Relaxed structures from a DFT study of interstitial C at the coincidence interface of Si-terminated CoSi2(111) with β-Si3N4(0001)

They can include metastable forms and reference structures, such as a clean host or a free molecule. Learned potentials proposed many of the starting structures, and made any amorphous part.

A slab (Co20N32Si64), relaxed in r2SCAN with the first 26 atoms held:
116
Lattice="7.5171 0 0 -3.7586 6.51 0 0 0 38.84" pbc="T T F"
Si 0.153 2.648 15.513
N -0.004 4.341 15.516
Si -1.548 5.051 15.513
Si 1.383 5.323 15.513
N 2.367 0.247 15.559
N 6.115 1.93 15.559
N 2.783 4.335 15.559
N 0.917 2.176 16.954
N -2.339 4.626 16.954
N 1.41 6.22 16.954
Si 2.268 1.125 17.071
Si 5.404 1.406 17.071
N 3.755 2.171 17.07
Si 3.593 3.981 17.071
Si 0.194 2.171 18.574
Si -1.982 5.254 18.574
Si 1.775 5.597 18.574
Si 3.755 2.171 18.934
Co 1.993 0.845 19.334
Co 5.784 1.308 19.334
Co 3.487 4.359 19.334
Co -0.004 4.341 19.508
Si 7.513 0.001 20.088
Si 3.926 0.006 20.184
Si 1.795 3.105 20.184
Si 5.544 3.401 20.184
N -0.004 4.341 6.496
N 2.317 0.265 6.724
N 6.125 1.878 6.724
N 2.824 4.369 6.724
Si -0.029 2.67 6.978
Si -1.437 5.198 6.978
Si 1.456 5.154 6.978
Si 2.369 1.163 8.144
Si 5.321 1.474 8.144
Si 3.575 3.875 8.144
N 3.755 2.171 8.187
N 1.012 2.252 8.244
N -2.32 4.505 8.244
N 1.297 6.265 8.244
N 2.315 0.241 9.672
N 6.146 1.888 9.672
Si 0.178 2.627 9.723
N -0.004 4.341 9.678
N 2.804 4.383 9.672
Si -1.579 5.04 9.724
Si 1.39 5.355 9.723
Si 2.382 1.146 11.143
Si 5.329 1.494 11.143
N 3.755 2.171 11.148
Si 3.554 3.872 11.143
N 0.991 2.162 11.164
N -2.388 4.569 11.164
N 1.386 6.292 11.164
N 2.36 0.224 12.619
N 6.138 1.936 12.619
Si 0.192 2.638 12.618
N -0.004 4.341 12.609
N 2.766 4.352 12.619
Si -1.576 5.023 12.618
Si 1.374 5.362 12.618
Si 2.376 1.156 14.087
Si 5.322 1.484 14.087
N 0.976 2.151 14.074
N 3.755 2.171 14.099
Si 3.565 3.872 14.087
N -2.389 4.587 14.074
N 1.402 6.284 14.074
Si 1.886 1.034 21.672
Si 5.676 1.133 21.671
Si 3.7 4.365 21.671
Si -0.004 4.348 21.768
Co 3.808 0.014 22.446
Co 7.511 0.005 22.445
Co 1.856 3.209 22.443
Co 5.601 3.305 22.446
Si -0.036 2.171 23.226
Si 3.756 2.175 23.219
Si 1.894 5.401 23.226
Si -1.87 5.458 23.227
Si -0.004 0.01 24.756
Si 3.764 0.011 24.757
Si -1.889 3.273 24.757
Si 1.871 3.256 24.756
Co -0.012 2.18 25.516
Co 3.754 2.181 25.516
Co -1.879 5.444 25.517
Co 1.88 5.428 25.514
Si 1.873 1.102 26.285
Si 5.633 1.093 26.285
Si -0.004 4.353 26.287
Si 3.759 4.355 26.284
Si -0.005 2.195 27.819
Si 3.755 2.196 27.822
Si 1.878 5.45 27.818
Si -1.881 5.452 27.82
Co 1.876 1.11 28.585
Co 5.633 1.106 28.585
Co -0.002 4.363 28.586
Co 3.759 4.362 28.586
Si -0.003 0.02 29.375
Si 3.754 0.019 29.373
Si -1.881 3.273 29.374
Si 1.877 3.276 29.373
Si 1.876 1.119 30.887
Si 5.636 1.118 30.888
Si -0.002 4.373 30.889
Si 3.757 4.374 30.888
Co -0.002 0.033 31.663
Co 3.756 0.033 31.66
Co -1.88 3.288 31.66
Co 1.878 3.288 31.66
Si -0.002 2.2 32.318
Si 3.757 2.201 32.315
Si -1.882 5.456 32.316
Si 1.877 5.456 32.317

A slab (CCo20N32Si64), relaxed in r2SCAN with the first 26 atoms held:
117
Lattice="7.5171 0 0 -3.7586 6.51 0 0 0 38.84" pbc="T T F"
Si 0.153 2.648 15.513
N -0.004 4.341 15.516
Si -1.548 5.051 15.513
Si 1.383 5.323 15.513
N 2.367 0.247 15.559
N 6.115 1.93 15.559
N 2.783 4.335 15.559
N 0.917 2.176 16.954
N -2.339 4.626 16.954
N 1.41 6.22 16.954
Si 2.268 1.125 17.071
Si 5.404 1.406 17.071
N 3.755 2.171 17.07
Si 3.593 3.981 17.071
Si 0.194 2.171 18.574
Si -1.982 5.254 18.574
Si 1.775 5.597 18.574
Si 3.755 2.171 18.934
Co 1.993 0.845 19.334
Co 5.784 1.308 19.334
Co 3.487 4.359 19.334
Co -0.004 4.341 19.508
Si 7.513 0.001 20.088
Si 3.926 0.006 20.184
Si 1.795 3.105 20.184
Si 5.544 3.401 20.184
N -0.004 4.341 6.495
N 2.316 0.265 6.723
N 6.125 1.877 6.723
N 2.824 4.37 6.723
Si -0.029 2.67 6.976
Si -1.438 5.198 6.976
Si 1.456 5.154 6.976
Si 2.369 1.163 8.143
Si 5.32 1.474 8.143
Si 3.575 3.875 8.143
N 3.755 2.171 8.184
N 1.012 2.252 8.242
N -2.321 4.505 8.242
N 1.297 6.265 8.242
N 2.315 0.241 9.671
N 6.146 1.888 9.671
Si 0.178 2.627 9.722
N -0.004 4.341 9.678
N 2.804 4.382 9.671
Si -1.579 5.04 9.722
Si 1.389 5.355 9.722
Si 2.382 1.146 11.142
Si 5.329 1.494 11.142
N 3.755 2.171 11.147
Si 3.554 3.872 11.142
N 0.991 2.161 11.163
N -2.389 4.569 11.163
N 1.386 6.292 11.163
N 2.36 0.224 12.618
N 6.138 1.936 12.618
Si 0.192 2.638 12.617
N -0.004 4.341 12.607
N 2.766 4.352 12.618
Si -1.577 5.023 12.617
Si 1.374 5.362 12.617
Si 2.376 1.156 14.086
Si 5.323 1.484 14.086
N 0.975 2.151 14.074
N 3.755 2.171 14.098
Si 3.565 3.872 14.086
N -2.389 4.588 14.074
N 1.403 6.284 14.074
Si 1.885 1.033 21.674
Si 5.675 1.13 21.673
Si 3.7 4.361 21.676
Si -0.005 4.347 21.769
Co 3.806 0.014 22.444
Co 7.511 0.004 22.443
Co 1.855 3.207 22.444
Co 5.6 3.301 22.448
Si -0.037 2.169 23.231
Si 3.754 2.173 23.22
Si 1.89 5.401 23.227
Si -1.869 5.458 23.229
Si -0.006 0.01 24.751
Si 3.762 0.012 24.754
Si -1.889 3.271 24.759
Si 1.866 3.254 24.757
Co -0.014 2.175 25.526
Co 3.751 2.186 25.522
Co -1.883 5.441 25.518
Co 1.879 5.425 25.516
Si 1.871 1.098 26.293
Si 5.63 1.089 26.292
Si -0.006 4.349 26.296
Si 3.757 4.357 26.299
Si -0.009 2.183 27.829
Si 3.751 2.215 27.824
Si -1.875 5.454 27.816
Si 1.865 5.451 27.814
Co 1.903 1.105 28.598
Co 5.598 1.101 28.597
Co -0.006 4.364 28.597
Co 3.755 4.383 28.604
Si -0.006 0.041 29.322
Si 3.75 0.001 29.43
Si 1.878 3.273 29.367
Si 5.628 3.269 29.368
Si 1.915 1.099 30.892
Si 5.59 1.099 30.89
Si -0.006 4.348 30.855
Si 3.753 4.366 30.889
Co -0.006 0.172 31.621
Co 1.896 3.281 31.66
Co 5.61 3.28 31.66
Co -0.007 6.465 31.805
Si 3.753 2.173 32.307
Si -0.006 2.298 32.252
Si -1.949 5.379 32.553
Si 1.936 5.38 32.554
C 3.752 5.615 33.034

A slab (CCo20N32Si64), relaxed in r2SCAN with the first 26 atoms held:
117
Lattice="7.5171 0 0 -3.7586 6.51 0 0 0 38.84" pbc="T T F"
Si 0.153 2.648 15.513
N -0.004 4.341 15.516
Si -1.548 5.051 15.513
Si 1.383 5.323 15.513
N 2.367 0.247 15.559
N 6.115 1.93 15.559
N 2.783 4.335 15.559
N 0.917 2.176 16.954
N -2.339 4.626 16.954
N 1.41 6.22 16.954
Si 2.268 1.125 17.071
Si 5.404 1.406 17.071
N 3.755 2.171 17.07
Si 3.593 3.981 17.071
Si 0.194 2.171 18.574
Si -1.982 5.254 18.574
Si 1.775 5.597 18.574
Si 3.755 2.171 18.934
Co 1.993 0.845 19.334
Co 5.784 1.308 19.334
Co 3.487 4.359 19.334
Co -0.004 4.341 19.508
Si 7.513 0.001 20.088
Si 3.926 0.006 20.184
Si 1.795 3.105 20.184
Si 5.544 3.401 20.184
C 4.039 4.691 5.901
N -0.179 4.329 6.438
N 3.071 4.374 6.606
Si 0.538 5.916 6.681
N 6.144 1.901 6.766
Si -1.799 4.979 6.784
N 2.612 0.059 6.862
Si -0.031 2.748 6.977
Si 2.422 1.128 8.195
Si 5.381 1.471 8.182
N 1.063 2.229 8.192
N 3.78 2.153 8.191
N 1.322 6.272 8.206
Si 3.573 3.835 8.254
N -2.398 4.544 8.33
N -0.013 4.322 9.642
N 2.336 0.237 9.701
N 6.186 1.877 9.691
Si 0.217 2.622 9.705
N 2.748 4.344 9.685
Si -1.576 5.034 9.729
Si 1.359 5.356 9.654
Si 5.345 1.475 11.146
N 3.775 2.171 11.144
N 1.384 6.275 11.134
Si 2.399 1.148 11.163
N 1.012 2.165 11.162
Si 3.551 3.871 11.157
N -2.399 4.583 11.174
N 2.37 0.225 12.629
N 6.149 1.92 12.619
Si 0.196 2.636 12.613
N -0.009 4.337 12.598
N 2.761 4.347 12.623
Si -1.579 5.025 12.622
Si 1.369 5.359 12.601
Si 2.38 1.159 14.093
Si 5.326 1.478 14.087
N 0.979 2.155 14.073
N 3.76 2.171 14.097
Si 3.565 3.872 14.09
N -2.391 4.588 14.076
N 1.401 6.279 14.066
Si 1.885 1.033 21.672
Si 5.675 1.132 21.671
Si 3.699 4.364 21.671
Si -0.006 4.347 21.767
Co 3.807 0.013 22.446
Co 7.51 0.004 22.446
Co 1.854 3.208 22.443
Co 5.599 3.303 22.446
Si -0.038 2.17 23.227
Si 3.754 2.174 23.22
Si 1.892 5.4 23.226
Si -1.871 5.457 23.227
Si 3.761 0.009 24.757
Si 7.51 0.009 24.757
Si 1.868 3.254 24.756
Si 5.625 3.271 24.758
Co -0.015 2.179 25.517
Co 3.751 2.179 25.517
Co -1.883 5.442 25.517
Co 1.877 5.426 25.515
Si 1.869 1.1 26.286
Si 5.63 1.091 26.285
Si -0.007 4.351 26.288
Si 3.756 4.353 26.285
Si -0.009 2.193 27.82
Si 3.75 2.193 27.823
Si -1.886 5.45 27.821
Si 1.874 5.447 27.819
Co 1.871 1.108 28.586
Co 5.628 1.104 28.586
Co -0.007 4.361 28.587
Co 3.754 4.359 28.586
Si -0.007 0.017 29.376
Si 3.749 0.016 29.374
Si -1.885 3.271 29.375
Si 1.872 3.274 29.374
Si 1.871 1.116 30.889
Si 5.631 1.116 30.889
Si -0.007 4.371 30.89
Si 3.752 4.371 30.889
Co -0.007 0.03 31.664
Co 3.751 0.03 31.661
Co -1.886 3.285 31.662
Co 1.872 3.285 31.662
Si -0.007 2.198 32.319
Si 3.752 2.198 32.316
Si -1.887 5.453 32.318
Si 1.872 5.454 32.319
